Relaxed structures: WSi on amorphous ZrO2

The learned potential PET-MAD made the oxide and the electrode by melting and quenching. DFT then relaxed the atoms toward forces of 0.1 eV/Å.

A periodic stack of oxide and electrode (O84Si41W40Zr42), relaxed in r2SCAN:
207
Lattice="10.5 0 0 0 10.5 0 0 0 26.8405" pbc="T T T"
Zr 3.4 2.225 0.009
O 6.646 5.147 0.052
Zr 1.003 5.691 0.278
Zr 9.456 9.041 0.656
Zr 10.024 2.044 0.76
O 8.095 7.397 0.803
Zr 6.77 0.77 1.004
O 0.458 3.911 1.025
O 3.433 10.476 1.077
O 0.303 0.112 1.152
O 5.208 2.431 1.169
O 0.234 7.42 1.28
O 4.967 7.805 1.299
O 7.941 2.543 1.357
Zr 6.647 4.119 1.792
O 4.748 5.21 1.768
O 7.687 9.587 1.765
O 2.566 2.305 1.952
O 2.054 5.677 2.186
Zr 6.838 7.755 2.293
Zr 1.937 10.296 2.386
O 2.543 8.361 2.494
O 7.51 5.735 2.738
Zr 3.784 6.735 2.782
O 5.824 0.645 2.928
O 10.327 2.206 2.874
Zr 1.256 3.759 3.059
Zr 4.288 2.176 3.218
Zr 0.875 7.211 3.336
O 10.388 5.367 3.444
O 0.297 9.258 3.444
O 5.884 3.526 3.649
O 5.373 7.223 3.899
O 8.435 0.407 4.019
O 2.88 0.611 4
O 3.084 3.673 4.08
O 7.831 7.991 4.09
Zr 8.656 5.865 4.433
O 2.552 6.802 4.575
O 8.403 3.88 4.725
Zr 6.515 0.428 4.845
Zr 9.477 2.153 4.818
Zr 9.421 9.314 4.903
O 0.764 3.211 5.035
O 10.093 7.334 5.068
O 4.972 1.732 5.225
O 5.084 9.576 5.468
Zr 6.322 3.668 5.656
Zr 6.071 7.645 5.728
O 7.034 5.796 5.802
Zr 3.366 0.193 5.951
O 10.024 0.431 5.988
O 7.492 1.877 5.973
Zr 2.622 3.662 6.137
O 7.493 9.318 6.156
O 4.552 4.22 6.293
O 2.179 9.155 6.393
Zr 2.645 7.236 6.595
O 2.676 1.809 6.811
O 1.749 5.423 6.843
O 4.559 7.204 6.875
W 9.234 1.016 7.782
Si 10.11 3.287 7.781
Si 7.574 9.526 7.842
W 8.871 5.286 8.645
W 1.009 5.15 8.76
Si 8.031 7.545 8.912
Si 0.807 0.685 9.03
Si 8.117 2.772 9.097
Si 6.258 4.324 9.063
Si 9.594 9.58 9.213
Si 4.362 0.023 9.269
Si 3.272 4.267 9.431
W 6.989 0.481 9.792
Si 4.592 2.392 9.972
Si 0.948 2.977 10.111
Si 1.886 7.395 10.084
W 4.221 6.469 10.218
Si 5.789 8.521 10.431
W 6.835 6.113 10.61
W 9.983 6.784 10.64
W 2.445 1.057 10.851
W 9.521 1.365 10.882
W 9.295 4.134 10.976
W 0.674 9.38 11.05
W 8.173 8.973 11.118
W 6.781 2.852 11.221
W 1.675 5.063 11.433
W 3.483 9.006 11.431
Si 5.021 0.619 11.659
Si 5.01 4.829 11.823
Si 7.463 0.68 12.352
Si 3.379 6.592 12.543
Si 8.257 6.804 12.524
W 0.866 2.677 12.697
W 4.033 2.71 12.672
W 5.711 7.441 12.931
W 1.22 7.612 13.085
W 9.836 10.18 13.23
W 2.122 0.177 13.268
W 10.05 5.317 13.265
W 8.766 2.602 13.522
W 7.02 4.743 13.452
Si 7.465 9.091 13.501
W 2.211 4.641 13.933
Si 3.455 8.669 13.968
W 5.149 10.481 14.041
Si 6.063 2.375 14.091
Si 9.57 7.849 14.394
Si 0.376 1.259 14.787
Si 7.679 0.754 14.995
W 2.715 2.29 15.011
W 3.38 6.533 15.153
Si 5.98 6.477 15.246
Si 8.588 5.32 15.339
W 4.891 4.213 15.45
W 0.126 3.563 15.656
W 0.578 6.15 15.686
W 1.311 8.68 15.72
Si 3.035 0.038 15.775
W 6.79 8.947 15.809
Si 9.661 9.892 15.801
W 7.663 3.085 16.1
W 5.322 1.219 16.543
Si 2.587 4.339 16.528
W 4.328 8.605 16.563
W 8.89 7.655 16.8
W 0.782 0.83 17.152
W 8.175 0.299 17.433
Si 6.399 5.015 17.366
Si 2.313 7.054 17.47
Si 3.032 1.733 17.631
Si 9.561 2.453 17.816
Si 4.631 3.447 17.843
W 8.901 4.842 17.837
Si 6.153 7.421 17.893
Si 0.907 5.036 17.951
Si 2.398 9.456 18.105
Si 10.362 9.186 18.2
Si 6.821 2.232 18.3
Si 5.76 10.05 18.308
Si 7.961 8.66 18.884
O 6.739 2.71 19.879
O 8.583 5.067 19.95
O 5.511 10.21 20.003
O 4.795 5.364 20.148
O 3.556 1.882 20.611
Zr 0.133 5.158 20.724
Zr 6.638 6.195 20.687
O 1.153 6.876 20.708
Zr 4.943 3.348 20.818
O 10.428 3.023 20.94
O 2.095 4.414 20.89
O 8.361 1.052 21.032
Zr 0.824 8.899 20.96
O 1.546 0.296 21.178
Zr 8.383 2.963 21.232
O 3.057 8.453 21.246
Zr 3.227 6.248 21.257
Zr 7.311 9.938 21.328
Zr 3.743 10.323 21.261
Zr 1.763 2.392 21.574
O 7.029 7.897 21.63
O 9.392 9.106 21.618
O 6.762 4.432 21.829
O 5.089 6.636 22.202
O 5.767 2.11 22.492
O 4.07 4.062 22.492
O 9.933 5.28 22.562
O 5.395 9.834 22.598
O 3.178 0.761 23.063
O 8.71 2.822 23.236
O 2.697 6.174 23.158
O 0.834 8.424 23.179
O 1.482 2.958 23.514
Zr 5.773 7.904 23.521
O 7.734 10.256 23.532
Zr 9.345 8.901 23.656
Zr 6.083 3.833 23.806
O 7.789 7.543 23.984
Zr 5.142 0.912 24.112
O 10.263 0.252 24.209
Zr 2.922 4.33 24.238
Zr 9.753 4.418 24.38
O 3.932 8.499 24.366
O 7.735 4.9 24.48
Zr 2.101 7.577 24.516
Zr 1.74 0.559 24.655
Zr 8.552 1.358 24.673
O 4.868 5.239 24.672
O 4.247 2.752 24.772
O 6.655 2.097 24.965
O 1.255 5.521 25.014
O 3.693 0.545 25.542
O 9.626 2.795 25.673
O 5.816 7.435 25.671
O 9.509 8.349 25.67
O 1.876 9.32 25.653
Zr 7.852 6.58 25.802
O 9.616 5.59 26.119
O 1.505 1.79 26.217
O 5.84 10.249 26.361
O 3.09 4.308 26.456
O 2.941 7.056 26.471
Zr 4.066 9.12 26.51
Zr 4.699 5.871 26.619
O 8.623 0.534 26.661

A periodic stack of oxide and electrode (O84Si41W40Zr42), relaxed in r2SCAN:
207
Lattice="10.5 0 0 0 10.5 0 0 0 26.7489" pbc="T T T"
Zr 6.976 5.646 0.027
O 2.917 8.989 0.177
O 5.473 0.517 0.432
Zr 7.363 1.168 0.636
O 3.256 1.742 0.623
Zr 9.685 3.614 0.63
O 0.619 5.063 0.637
Zr 2.477 3.685 0.866
O 3.387 5.574 1.026
Zr 9.397 9.039 1.078
O 0.781 2.49 1.181
O 0.472 7.535 1.213
O 8.636 5.206 1.509
O 0.542 10.197 1.524
O 6.13 4.814 1.664
O 8.628 0.326 2.143
Zr 4.574 1.477 2.205
O 6.564 2.153 2.271
O 9.07 2.845 2.405
O 3.814 3.436 2.433
O 3.607 7.622 2.404
Zr 1.932 8.911 2.422
Zr 10.443 6.163 2.691
O 8.957 7.929 2.723
O 3.362 10.413 2.741
Zr 0.092 1.287 2.792
O 6.136 10.021 2.79
Zr 4.53 5.566 2.85
Zr 7.49 4.115 3.11
O 6.045 6.961 3.122
O 1.377 4.8 3.206
Zr 4.854 8.736 3.594
O 1.18 7.474 3.737
Zr 7.413 0.72 3.854
O 1.616 2.063 3.909
O 8.862 5.476 4.017
O 0.967 10.107 4.015
O 5.696 4.353 4.202
O 4.959 1.215 4.4
Zr 7.692 7.566 4.404
O 9.427 1.069 4.554
O 7.46 2.664 4.695
O 3.183 9.078 4.816
O 3.779 6.128 4.908
O 7.997 9.568 4.872
Zr 2.798 0.697 4.981
Zr 1.703 3.891 4.964
O 5.841 8.198 5.258
O 10.261 3.606 5.443
Zr 10.021 9.57 5.423
O 9.499 7.569 5.468
O 3.348 2.873 5.625
Zr 2.213 7.328 5.584
Zr 5.457 2.838 5.675
O 7.404 6.221 5.949
O 1.108 5.667 6.019
Zr 9.441 5.522 6.149
Zr 8.994 2.24 6.346
Zr 5.453 6.425 6.377
O 0.882 8.63 6.723
O 6.957 1.625 6.812
O 5.534 4.402 6.935
O 9.835 0.34 7.023
O 8.422 4.059 7.099
Si 1.027 0.801 7.353
Si 3.786 8.304 7.58
Si 3.602 0.458 7.865
Si 1.484 8.603 8.33
Si 7.006 1.888 8.525
Si 6.454 8.091 8.628
Si 0.328 2.557 8.766
W 5.775 4.151 8.903
Si 4.483 6.507 8.976
W 8.662 3.754 9.148
Si 9.507 6.368 9.083
W 1.655 0.191 9.718
W 4.694 1.845 9.695
W 4.401 9.31 9.707
Si 6.765 10.398 9.763
W 0.85 4.792 10.062
Si 7.317 5.789 10.056
W 3.552 4.526 10.277
Si 2.175 2.497 10.366
Si 2.592 6.789 10.419
W 0.364 7.853 10.505
W 8.117 8.173 10.539
W 9.938 2.328 11.184
Si 10.069 10.154 11.162
W 7.206 2.516 11.282
Si 3.436 0.488 11.389
Si 5.672 4.454 11.415
Si 5.57 7.925 11.368
W 9.241 5.106 11.651
W 3.046 8.643 12.064
W 5.779 10.443 12.114
W 4.085 2.66 12.344
W 1.613 3.892 12.442
W 1.365 1.071 12.636
W 4.05 6.108 12.634
W 6.955 6.26 12.563
W 1.27 6.476 12.738
Si 9.43 7.333 12.789
W 8.871 0.615 13.191
W 7.559 8.839 13.168
W 0.532 9.146 13.518
Si 6.334 1.787 13.591
W 8.144 3.609 13.633
Si 5.089 8.383 13.736
Si 10.387 2.635 13.88
Si 10.335 4.997 14.006
W 5.614 4.101 14.06
W 3.341 10.351 14.06
Si 2.937 2.462 14.46
Si 2.656 7.737 14.462
Si 2.869 5.244 14.696
W 8.133 6.12 14.852
W 6.255 10.368 15.181
W 0.819 0.994 15.428
W 5.168 6.439 15.432
W 9.217 9.256 15.393
W 8.548 1.594 15.573
W 0.566 6.729 15.634
Si 6.014 2.245 15.898
Si 7.047 8.074 15.863
Si 4.24 8.933 16.041
W 9.673 4.009 16.181
W 1.711 3.705 16.307
W 1.72 9.185 16.331
W 3.707 1.126 16.422
W 4.267 3.829 16.429
W 7.111 4.424 16.683
W 2.927 6.661 17.131
Si 8.944 6.269 17.228
Si 7.878 10.314 17.231
Si 0.045 2.151 17.606
Si 10.092 8.355 17.629
Si 5.558 10.37 17.734
Si 5.514 7.73 17.786
Si 1.681 0.575 17.936
Si 0.875 5.351 17.879
Si 8.274 2.203 18.017
Si 5.159 5.503 17.965
Si 2.917 2.644 18.348
Si 3.086 8.754 18.398
Si 6.953 3.81 19.079
O 0.508 5.245 19.514
O 7.711 8.663 19.822
O 3.652 9.398 19.803
O 5.731 3.295 20.106
O 7.995 4.271 20.315
Zr 2.296 6.366 20.415
Zr 9.621 8.66 20.356
Zr 5.994 9.16 20.516
O 3.198 4.654 20.589
O 1.209 8.258 20.744
O 9.51 0.073 20.808
Zr 3.696 2.877 21.054
O 9.188 6.716 21.15
Zr 9.933 4.788 21.193
O 3.701 7.265 21.479
O 6.851 0.171 21.578
O 2.551 1.214 21.639
Zr 2.516 9.568 21.669
Zr 6.739 3.654 21.949
O 6.361 7.659 21.913
O 10.335 3.106 22.202
O 1.156 5.657 22.151
O 4.568 9.645 22.247
O 5.151 2.323 22.433
Zr 8.784 0.322 22.618
O 9.18 8.773 22.774
O 0.797 10.248 22.783
O 5.524 4.837 22.868
O 8.381 4.819 22.865
Zr 8.139 6.957 22.884
O 7.62 2.222 23.137
O 2.805 3.468 23.065
Zr 4.662 7.564 23.199
Zr 5.678 0.476 23.336
Zr 1.296 1.781 23.285
O 2.522 8.447 23.437
O 9.872 1.388 24.048
Zr 1.873 5.115 23.997
Zr 0.546 8.546 24
O 9.923 6.748 24.084
O 7.285 10.107 24.147
Zr 9.067 3.291 24.23
Zr 4.656 3.635 24.432
O 6.728 7.187 24.372
O 3.841 6.184 24.477
O 0.513 3.789 24.681
O 2.241 0.902 24.788
O 4.855 9.295 24.821
O 4.894 1.626 24.862
O 1.589 6.704 25.4
O 3.028 3.972 25.649
O 6.101 4.286 25.614
Zr 6.677 8.708 25.662
O 8.827 4.886 25.756
O 10.341 8.771 25.796
Zr 3.611 0.266 26.025
Zr 10.147 6.538 26.136
O 8.465 2.381 26.215
Zr 3.455 7.084 26.483
O 5.517 7.229 26.702
O 8.26 7.396 26.661
O 7.943 9.91 26.68

A periodic stack of oxide and electrode (O84Si41W40Zr42), relaxed in r2SCAN:
207
Lattice="10.5 0 0 0 10.5 0 0 0 26.838" pbc="T T T"
O 2.636 1.924 0.036
Zr 3.628 3.964 0.222
O 9.122 2.912 0.305
O 1.431 7.898 0.253
Zr 7.257 1.854 0.422
O 5.444 5.099 0.392
O 9.445 8.447 0.542
O 0.541 0.579 0.639
O 7.951 5.424 1.084
O 2.682 5.625 1.081
O 5.799 10.358 1.147
O 8.273 0.216 1.285
O 3.188 9.794 1.259
O 10.457 5.584 1.453
O 0.87 3.147 1.625
Zr 2.692 7.747 1.801
O 4.702 7.707 1.831
O 7.28 7.94 1.879
Zr 2.073 1.446 2.035
Zr 6.159 6.225 1.984
Zr 9.21 7.153 2.117
O 6.962 3.038 2.18
O 3.608 3.37 2.241
Zr 9.184 3.931 2.208
Zr 9.536 0.061 2.797
Zr 4.909 9.646 2.903
Zr 1.769 4.593 2.958
O 1.105 10.49 3
O 3.775 0.878 3.143
O 9.408 2.04 3.197
Zr 5.29 2.457 3.215
O 1.701 6.682 3.218
O 8.359 5.663 3.423
O 9.893 8.492 3.44
O 6.122 0.706 3.816
O 5.512 5.904 3.801
O 3.114 8.761 3.811
O 1.78 2.41 4.027
O 10.403 4.348 3.974
O 8.406 10.149 4.466
O 5.714 8.821 4.727
O 2.608 4.897 4.81
Zr 2.102 10.492 4.838
O 5.304 3.232 4.963
Zr 10.325 2.485 5.119
Zr 2.235 7.106 5.155
O 0.126 0.477 5.365
Zr 8.98 5.575 5.443
O 0.099 6.79 5.542
Zr 5.838 6.856 5.47
O 8.09 7.447 5.51
Zr 9.707 8.78 5.571
Zr 6.769 10.338 5.557
O 8.523 3.381 5.802
O 1.398 8.86 5.841
O 3.255 1.174 5.909
Zr 2.969 3.165 5.964
O 3.985 6.996 6.106
O 6.952 5.372 6.333
O 1.089 3.141 6.474
Zr 6.552 3.405 6.626
O 6.203 1.36 6.814
O 8.208 9.685 6.975
O 4.527 3.928 7.267
Si 10.165 5.334 8.318
Si 3.345 10.404 8.526
Si 7.555 9.728 8.564
W 5.58 1.025 8.822
Si 4.663 3.45 8.897
Si 1.428 4.005 9.214
Si 10.171 7.593 9.331
Si 8.21 1.45 9.406
W 5.233 8.87 9.434
Si 7.816 5.499 9.567
Si 0.269 1.62 9.77
W 2.809 2.022 9.844
W 1.701 9.156 10
Si 5.423 6.343 10.073
W 9.456 3.78 10.286
W 7.538 7.842 10.253
W 9.456 9.905 10.313
W 6.837 3.269 10.414
Si 3.434 7.434 10.703
W 3.627 4.623 10.785
W 1.258 6.055 10.761
W 3.719 10.23 11.149
W 6.745 0.065 11.164
Si 4.894 1.975 11.153
W 0.989 3.346 11.712
W 9.228 5.962 11.736
Si 0.145 8.219 11.71
Si 1.218 0.678 11.818
W 9.027 1.463 11.928
W 6.605 5.55 12.173
W 5.46 8.405 12.35
W 8.281 8.307 12.682
W 2.38 8.175 12.881
W 3.139 2.124 12.989
W 6.44 2.406 13.036
Si 4.567 4.19 13.013
Si 5.013 0.185 13.246
W 8.796 3.778 13.287
W 2.257 5.228 13.367
Si 4.431 6.522 13.55
Si 0.317 7.068 13.744
W 10.441 9.927 13.714
W 7.541 0.107 14.025
Si 2.519 10.394 13.993
Si 8.315 6.121 14.204
Si 9.624 1.713 14.397
Si 0.765 3.563 14.363
Si 6.608 8.228 14.654
W 6.283 4.561 14.871
Si 3.194 3.57 15.162
Si 2.51 6.799 15.193
W 4.222 8.75 15.194
W 4.822 1.515 15.294
W 9.079 8.348 15.339
W 1.36 1.475 15.69
W 7.366 2.154 15.782
W 0.077 5.698 15.78
Si 8.531 4.323 16.021
Si 5.101 6.428 15.999
W 1.175 8.923 15.992
W 9.345 0.318 16.414
Si 3.235 0.073 16.637
W 6.809 9.765 16.614
W 7.571 6.696 16.657
Si 0.449 3.43 17.01
W 4.935 4.006 17
Si 3.064 2.4 17.35
W 3.133 6.886 17.574
Si 0.616 7.202 17.724
Si 4.719 8.992 17.704
Si 8.908 2.571 17.853
Si 0.694 0.282 18.045
W 5.225 1.059 18.062
Si 1.897 4.836 18.206
W 9.231 8.813 18.249
Si 5.53 6.092 18.345
Si 9.199 6.054 18.383
Si 2.212 8.929 18.499
Si 7.807 0.514 18.612
Si 6.682 3.061 18.631
Si 6.806 8.126 18.665
O 1.358 5.061 19.822
O 4.476 1.023 20.05
O 2.271 9.318 20.126
O 6.695 3.443 20.319
O 3.804 4.131 20.258
O 9.774 8.24 20.392
Zr 4.496 9.454 20.405
Zr 3.186 6 20.612
Zr 0.349 9.979 20.834
Zr 10.475 6.112 21.02
Zr 4.757 2.725 21.086
O 9.388 4.299 21.201
O 4.453 7.482 21.205
O 6.777 6.213 21.383
Zr 7.843 8.406 21.361
O 6.174 9.61 21.478
O 0.947 1.34 21.628
O 1.681 7.033 21.759
Zr 7.534 4.468 21.969
O 8.944 10.014 22.191
Zr 0.038 2.966 22.307
O 3.748 10.164 22.337
O 9.116 6.845 22.426
O 1.014 4.691 22.542
O 3.84 5.355 22.625
O 1.184 9.545 22.65
O 5.957 3.435 22.724
O 3.522 2.508 22.774
Zr 5.405 6.573 22.917
O 8.833 2.525 23.18
O 6.905 8.183 23.33
Zr 2.3 0.712 23.36
O 6.506 0.902 23.425
Zr 2.102 7.94 23.638
Zr 5.342 9.709 23.563
O 4.165 7.927 23.827
Zr 8.484 0.598 23.903
Zr 2.519 4.274 23.884
O 7.079 5.551 23.919
O 1.267 2.514 24.071
Zr 5.431 2.455 24.428
Zr 8.668 7.271 24.378
O 4.134 0.814 24.599
O 2.218 6.165 24.716
O 0.271 7.703 24.781
O 8.782 9.221 25.045
O 2.11 9.747 24.997
O 10.226 0.822 25.07
O 4.185 3.958 25.077
O 7.012 3.206 25.516
O 9.381 5.624 25.509
O 5.502 9.375 25.654
O 7.427 0.589 25.756
O 1.599 4.147 25.99
Zr 7.317 5.124 26.027
O 7.237 7.236 25.968
Zr 0.225 9.493 26.052
Zr 0.502 2.32 26.334
Zr 0.8 6.089 26.273
Zr 4.226 0.181 26.601
O 5.159 2.075 26.812
Zr 7.324 9.165 26.821

A periodic stack of oxide and electrode (O84Si41W40Zr42), relaxed in r2SCAN:
207
Lattice="10.5 0 0 0 10.5 0 0 0 26.4147" pbc="T T T"
Zr 0.723 6.892 0.013
Zr 7.611 8.495 0.029
Zr 8.023 5.154 0.107
Zr 7.08 1.567 0.243
O 8.914 2.87 0.189
O 8.497 10.341 0.184
Zr 4.325 6.215 0.329
Zr 4.309 9.735 0.471
O 2.467 5.775 0.809
O 0.248 1.174 1.044
O 8.533 7.105 1.246
O 0.625 3.72 1.295
O 3.77 8.018 1.418
O 0.316 8.992 1.448
O 2.941 0.313 1.547
O 5.425 0.959 1.501
O 6.101 8.921 1.81
O 3.256 3.568 1.961
O 0.459 6.41 2.031
O 8.136 4.464 2.056
O 5.406 5.971 2.062
O 7.808 1.566 2.207
Zr 9.477 2.786 2.24
Zr 1.156 0.068 2.6
Zr 1.809 4.853 2.61
Zr 3.975 1.947 2.72
Zr 9.648 7.656 3.005
Zr 6.808 10.476 3.103
Zr 4.789 7.7 3.196
O 8.595 9.468 3.283
Zr 6.73 4.985 3.411
O 10.284 1.353 3.636
O 5.437 3.39 3.66
O 0.006 3.955 3.716
O 2.987 6.424 3.779
O 2.37 1.309 3.862
O 8.111 6.572 4.012
O 0.57 9.186 4.139
O 5.187 0.879 4.161
O 3.426 8.921 4.235
O 6.035 8.905 4.444
O 2.511 3.923 4.565
O 5.534 6.298 4.702
O 0.193 6.655 4.715
O 7.812 3.843 4.762
O 7.65 0.9 4.947
Zr 0.987 2.553 5.021
Zr 1.916 7.77 5.111
Zr 9.371 10.382 5.105
Zr 6.221 2.483 5.41
Zr 3.858 5.14 5.429
Zr 9.475 5.065 5.351
Zr 4.54 9.973 5.706
Zr 7.123 7.561 5.841
O 8.615 8.803 6.002
O 0.267 0.974 6.153
O 5.17 3.977 6.236
O 0.111 3.826 6.307
O 8.102 5.953 6.547
O 2.787 6.47 6.483
O 4.902 1.29 6.608
O 5.483 8.475 6.881
Si 2.52 9.595 7.474
W 0.673 0.837 8.187
W 3.691 1.354 8.199
Si 7.404 3.607 8.288
Si 4.993 7.963 8.422
Si 8.791 1.695 8.53
W 8.046 6.119 8.605
W 2.636 7.073 8.625
Si 1.892 2.986 8.793
Si 0.061 6.423 8.821
Si 8.898 8.365 8.854
Si 7.123 0.209 9.104
W 0.809 8.92 9.226
Si 5.388 2.887 9.36
Si 3.509 4.746 9.404
Si 5.77 5.839 9.403
Si 9.247 4.503 9.928
Si 2.278 0.408 10.073
W 6.703 8.458 10.167
W 4.987 0.543 10.291
W 0.035 2.206 10.434
W 1.195 4.835 10.417
W 3.629 8.707 10.446
W 9.298 10.27 10.507
W 7.564 2.472 10.733
W 9.639 7.16 11.143
Si 1.618 7.273 11.097
W 3.205 2.497 11.163
W 5.035 4.326 11.402
W 7.43 5.606 11.369
Si 5.073 6.956 11.598
Si 7.216 0.304 11.879
W 1.005 9.761 11.892
Si 3.072 5.478 12.206
Si 3.466 0.004 12.359
W 9.445 3.996 12.448
Si 7.48 7.872 12.403
Si 1.393 3.372 12.538
Si 10.398 1.316 12.918
Si 6.882 3.747 12.879
W 5.572 9.25 12.944
W 5.306 1.714 12.994
W 3.12 7.975 13.017
W 8.96 9.701 13.404
W 0.992 5.756 13.526
Si 0.481 8.213 13.771
W 2.27 1.433 13.914
W 5.793 6.037 13.868
W 8.941 6.62 13.863
W 8.272 1.968 13.986
W 3.57 3.785 14.053
Si 3.41 6.208 14.629
Si 8.482 4.457 14.76
Si 7.072 8.255 14.777
W 0.33 3.236 14.894
Si 2.795 9.716 14.858
W 6.178 3.502 15.176
Si 5.824 10.461 15.209
Si 4.345 1.732 15.433
W 0.033 0.708 15.623
W 4.686 8.107 15.725
W 1.7 7.602 15.819
Si 8.053 0.33 15.939
Si 1.829 4.973 15.949
W 9.448 8.517 15.857
W 7.21 6.241 16.277
W 10.012 5.846 16.449
W 2.43 2.643 16.629
W 4.375 5.033 16.578
W 8.652 3.059 16.713
Si 3.149 8.938 17.427
Si 1.755 0.505 17.62
Si 6.399 3.876 17.596
Si 0.246 2.488 17.778
Si 5.401 6.874 17.825
W 0.672 8.694 17.86
Si 8.599 7.704 18.023
Si 8.408 5.133 18.198
Si 4.223 2.961 18.352
Si 2.535 4.565 18.358
Si 0.848 6.275 18.562
O 0.425 2.523 19.535
O 5.683 6.784 19.477
O 8.083 5.363 19.853
O 7.167 1.69 19.997
O 0.625 9.363 20.021
O 3.316 0.666 20.236
O 0.523 6.059 20.317
Zr 1.165 0.786 20.403
O 3.402 7.765 20.5
O 6.254 9.157 20.469
Zr 7.856 10.415 20.529
Zr 7.407 3.513 20.632
Zr 7.523 7.222 20.711
O 5.449 4.04 20.881
Zr 0.875 4.081 20.922
Zr 4.442 5.965 20.935
Zr 1.4 7.88 20.991
Zr 3.918 2.577 21.147
Zr 4.274 9.604 21.161
O 9.645 0.833 21.305
O 2.902 4.651 21.416
O 8.744 8.705 21.374
O 9.413 3.75 21.476
O 1.912 2.261 21.828
O 6.115 6.419 22.028
O 2.453 9.448 22.205
O 7.247 0.275 22.408
O 4.514 0.921 22.471
O 8.692 6.489 22.503
O 7.371 3.239 22.698
O 0.773 4.848 22.894
O 3.699 6.643 22.894
O 0.704 7.847 22.933
O 4.981 8.845 23.01
Zr 8.868 1.43 23.12
O 4.139 3.336 23.185
Zr 9.199 4.696 23.325
Zr 9.28 8.299 23.369
Zr 2.691 4.938 23.641
Zr 5.817 0.027 23.938
Zr 5.756 6.989 24.017
Zr 2.729 8.344 24.014
O 9.647 10.289 23.995
O 9.845 2.865 24.139
Zr 3.058 1.633 24.165
O 7.268 8.431 24.25
Zr 5.963 3.49 24.347
O 7.454 5.042 24.465
O 7.287 1.563 24.582
O 2.026 6.441 24.848
O 3.628 10.211 24.837
O 4.71 5.209 24.866
O 2.228 3.402 24.977
O 1.261 1.058 25.103
O 4.876 1.815 25.078
O 4.357 7.825 25.362
O 9.574 8.104 25.476
O 9.91 5.343 25.616
O 1.562 8.75 25.646
Zr 0.456 2.82 25.907
O 6.104 10.046 25.904
Zr 0 10.084 26.016
O 6.521 6.692 26.093
O 6.467 3.57 26.367
